Relaxed structures from a DFT study of NH2 adsorbed on bare Al(111)

They can include metastable forms and reference structures, such as a clean host or a free molecule. Learned potentials proposed many of the starting structures, and made any amorphous part.

The free adsorbate (2 H and 1 N atoms, net moment 1 μB), relaxed in r2SCAN+rVV10:
3
pbc="F F F"
N -0.023 0.426 0.016
H -0.788 -0.258 0.029
H 0.811 -0.168 -0.045

A slab (64 Al, 2 H and 1 N atoms), relaxed in r2SCAN+rVV10 with the first 32 atoms held:
67
Lattice="11.281 0 0 -5.6405 9.7697 0 0 0 24" pbc="T T F"
Al 0 1.628 5
Al 2.82 1.628 5
Al 5.641 1.628 5
Al 8.461 1.628 5
Al -1.41 4.071 5
Al 1.41 4.071 5
Al 4.23 4.071 5
Al 7.051 4.071 5
Al -2.82 6.513 5
Al 0 6.513 5
Al 2.82 6.513 5
Al 5.641 6.513 5
Al -4.23 8.956 5
Al -1.41 8.956 5
Al 1.41 8.956 5
Al 4.23 8.956 5
Al 1.41 0.814 7.303
Al 4.23 0.814 7.303
Al 7.051 0.814 7.303
Al 9.871 0.814 7.303
Al 0 3.257 7.303
Al 2.82 3.257 7.303
Al 5.641 3.257 7.303
Al 8.461 3.257 7.303
Al -1.41 5.699 7.303
Al 1.41 5.699 7.303
Al 4.23 5.699 7.303
Al 7.051 5.699 7.303
Al -2.82 8.141 7.303
Al 0 8.141 7.303
Al 2.82 8.141 7.303
Al 5.641 8.141 7.303
Al 8.462 0.012 9.617
Al 11.267 0.009 9.636
Al 1.379 2.439 9.644
Al 4.187 2.438 9.621
Al 7.024 2.439 9.59
Al -1.418 2.463 9.633
Al -0.031 4.873 9.616
Al 2.796 4.888 9.616
Al 5.607 4.894 9.594
Al -1.451 7.311 9.627
Al 1.429 7.345 9.573
Al 4.229 7.334 9.622
Al 7.048 7.318 9.641
Al -2.856 9.759 9.647
Al -0.026 9.761 9.616
Al -2.809 4.904 9.739
Al 6.903 4.006 11.836
Al 0.123 6.598 11.78
Al 5.577 1.595 11.933
Al 8.432 1.664 11.937
Al 4.155 4.066 11.945
Al 2.86 6.533 11.935
Al 1.437 8.999 11.917
Al 4.242 8.981 11.95
Al 2.768 1.613 11.967
Al -0.037 1.651 11.994
Al 1.36 4.095 11.956
Al 5.636 6.493 11.969
Al -4.245 8.94 12.001
Al -1.436 8.925 11.955
Al -1.449 4.074 12.133
Al -2.85 6.497 12.145
N -2.086 5.314 13.568
H -1.355 5.735 14.139
H -2.772 4.912 14.205

A slab (64 Al, 2 H and 1 N atoms), relaxed in rev-vdW-DF2 with the first 32 atoms held:
67
Lattice="11.4311 0 0 -5.7155 9.8996 0 0 0 24.3192" pbc="T T F"
Al 0 1.65 5.066
Al 2.857 1.65 5.066
Al 5.716 1.65 5.066
Al 8.573 1.65 5.066
Al -1.429 4.125 5.066
Al 1.429 4.125 5.066
Al 4.286 4.125 5.066
Al 7.145 4.125 5.066
Al -2.857 6.6 5.066
Al 0 6.6 5.066
Al 2.857 6.6 5.066
Al 5.716 6.6 5.066
Al -4.286 9.075 5.066
Al -1.429 9.075 5.066
Al 1.429 9.075 5.066
Al 4.286 9.075 5.066
Al 1.429 0.825 7.4
Al 4.286 0.825 7.4
Al 7.145 0.825 7.4
Al 10.002 0.825 7.4
Al 0 3.3 7.4
Al 2.858 3.3 7.4
Al 5.716 3.3 7.4
Al 8.573 3.3 7.4
Al -1.429 5.775 7.4
Al 1.429 5.775 7.4
Al 4.286 5.775 7.4
Al 7.145 5.775 7.4
Al -2.857 8.249 7.4
Al 0 8.249 7.4
Al 2.858 8.249 7.4
Al 5.716 8.249 7.4
Al 5.715 0.009 9.722
Al 8.574 0.014 9.723
Al 1.437 2.433 9.699
Al 4.292 2.485 9.739
Al 2.871 4.971 9.737
Al -2.844 9.889 9.748
Al 5.715 9.887 9.749
Al -1.425 2.495 9.752
Al 7.143 2.515 9.751
Al -2.849 4.989 9.785
Al 0.004 4.984 9.754
Al 5.72 4.98 9.776
Al -4.285 7.431 9.759
Al -1.402 7.424 9.76
Al 4.278 7.414 9.755
Al 1.435 7.377 9.913
Al 1.445 3.953 11.938
Al 1.443 9.245 12.011
Al 0.005 1.581 12.093
Al 2.893 1.581 12.095
Al 5.71 1.722 12.102
Al 8.607 1.725 12.114
Al -1.371 4.158 12.135
Al 4.255 4.154 12.116
Al 7.163 4.178 12.137
Al -4.272 9.029 12.112
Al -1.37 9.069 12.133
Al 4.264 9.067 12.111
Al -2.807 6.613 12.168
Al 5.702 6.612 12.16
Al 0.033 6.629 12.345
Al 2.876 6.633 12.321
N 1.469 6.556 13.76
H 1.475 5.697 14.326
H 1.476 7.353 14.411

A slab (64 Al, 2 H and 1 N atoms), relaxed in vdW-DF2 with the first 32 atoms held:
67
Lattice="11.5698 0 0 -5.7849 10.0198 0 0 0 24.6144" pbc="T T F"
Al 0 1.67 5.128
Al 2.892 1.67 5.128
Al 5.785 1.67 5.128
Al 8.678 1.67 5.128
Al -1.446 4.175 5.128
Al 1.446 4.175 5.128
Al 4.338 4.175 5.128
Al 7.231 4.175 5.128
Al -2.892 6.68 5.128
Al 0 6.68 5.128
Al 2.892 6.68 5.128
Al 5.785 6.68 5.128
Al -4.338 9.185 5.128
Al -1.446 9.185 5.128
Al 1.446 9.185 5.128
Al 4.338 9.185 5.128
Al 1.446 0.835 7.49
Al 4.338 0.835 7.49
Al 7.231 0.835 7.49
Al 10.124 0.835 7.49
Al 0 3.34 7.49
Al 2.892 3.34 7.49
Al 5.785 3.34 7.49
Al 8.678 3.34 7.49
Al -1.446 5.845 7.49
Al 1.446 5.845 7.49
Al 4.338 5.845 7.49
Al 7.231 5.845 7.49
Al -2.892 8.349 7.49
Al 0 8.349 7.49
Al 2.892 8.349 7.49
Al 5.785 8.349 7.49
Al 1.468 2.433 9.816
Al 4.374 2.496 9.846
Al 0.008 5.015 9.844
Al 2.917 5.001 9.821
Al -1.446 2.511 9.874
Al 7.245 2.551 9.885
Al -2.864 5.063 9.924
Al 5.798 5.053 9.902
Al -4.324 7.524 9.86
Al -1.38 7.506 9.881
Al 4.312 7.497 9.877
Al -2.845 9.995 9.857
Al 0.037 9.991 9.864
Al 2.887 10 9.871
Al 5.781 9.997 9.867
Al 1.465 7.389 10.262
Al 1.485 4.01 12.077
Al 0.041 1.585 12.248
Al 2.946 1.58 12.229
Al -4.297 9.122 12.24
Al 5.782 1.803 12.266
Al 8.751 1.816 12.307
Al 4.287 4.246 12.252
Al -1.312 4.254 12.32
Al 7.267 4.273 12.306
Al -2.792 6.715 12.34
Al 5.772 6.715 12.307
Al -1.342 9.186 12.308
Al 4.324 9.196 12.297
Al 1.486 9.451 12.258
Al 0.058 6.765 12.716
Al 2.949 6.783 12.661
N 1.536 6.673 14.118
H 1.549 5.807 14.663
H 1.545 7.443 14.791

A slab (64 Al, 2 H and 1 N atoms), relaxed in RPBE with the first 32 atoms held:
67
Lattice="11.4942 0 0 -5.7471 9.9543 0 0 0 24.4536" pbc="T T F"
Al 0 1.659 5.095
Al 2.873 1.659 5.095
Al 5.748 1.659 5.095
Al 8.621 1.659 5.095
Al -1.437 4.148 5.095
Al 1.437 4.148 5.095
Al 4.31 4.148 5.095
Al 7.184 4.148 5.095
Al -2.873 6.636 5.095
Al 0 6.636 5.095
Al 2.873 6.636 5.095
Al 5.748 6.636 5.095
Al -4.31 9.125 5.095
Al -1.437 9.125 5.095
Al 1.437 9.125 5.095
Al 4.31 9.125 5.095
Al 1.437 0.829 7.441
Al 4.31 0.829 7.441
Al 7.184 0.829 7.441
Al 10.058 0.829 7.441
Al 0 3.319 7.441
Al 2.873 3.319 7.441
Al 5.748 3.319 7.441
Al 8.621 3.319 7.441
Al -1.437 5.807 7.441
Al 1.437 5.807 7.441
Al 4.31 5.807 7.441
Al 7.184 5.807 7.441
Al -2.873 8.295 7.441
Al 0 8.295 7.441
Al 2.873 8.295 7.441
Al 5.748 8.295 7.441
Al 1.441 2.454 9.748
Al 5.742 0.011 9.769
Al 8.62 0.014 9.77
Al -1.433 2.508 9.796
Al 4.31 2.501 9.783
Al 7.18 2.524 9.795
Al -2.867 5.012 9.825
Al 0.002 5.014 9.801
Al 2.882 5.002 9.786
Al 5.748 5.004 9.816
Al -4.312 7.47 9.805
Al -1.412 7.464 9.811
Al 4.297 7.456 9.806
Al -2.865 9.945 9.792
Al 5.745 9.942 9.793
Al 1.44 7.424 9.949
Al 1.445 3.997 11.996
Al -0.002 1.603 12.139
Al 2.898 1.604 12.139
Al 5.735 1.726 12.147
Al 1.443 9.289 12.063
Al 8.645 1.729 12.158
Al -1.394 4.18 12.178
Al 4.279 4.177 12.159
Al 7.195 4.198 12.178
Al -2.833 6.651 12.21
Al 5.728 6.652 12.203
Al -4.303 9.089 12.158
Al -1.391 9.124 12.176
Al 4.284 9.122 12.158
Al 0.032 6.665 12.403
Al 2.874 6.667 12.385
N 1.465 6.605 13.856
H 1.469 5.752 14.426
H 1.472 7.403 14.501

The free adsorbate (2 H and 1 N atoms, net moment 1 μB), relaxed in rev-vdW-DF2:
3
pbc="F F F"
N -0.023 0.432 0.016
H -0.795 -0.261 0.029
H 0.819 -0.171 -0.045

The free adsorbate (2 H and 1 N atoms, net moment 1 μB), relaxed in vdW-DF2:
3
pbc="F F F"
N -0.023 0.427 0.016
H -0.793 -0.259 0.029
H 0.816 -0.169 -0.045

The free adsorbate (2 H and 1 N atoms, net moment 1 μB), relaxed in RPBE:
3
pbc="F F F"
N -0.023 0.434 0.016
H -0.793 -0.262 0.029
H 0.817 -0.172 -0.045
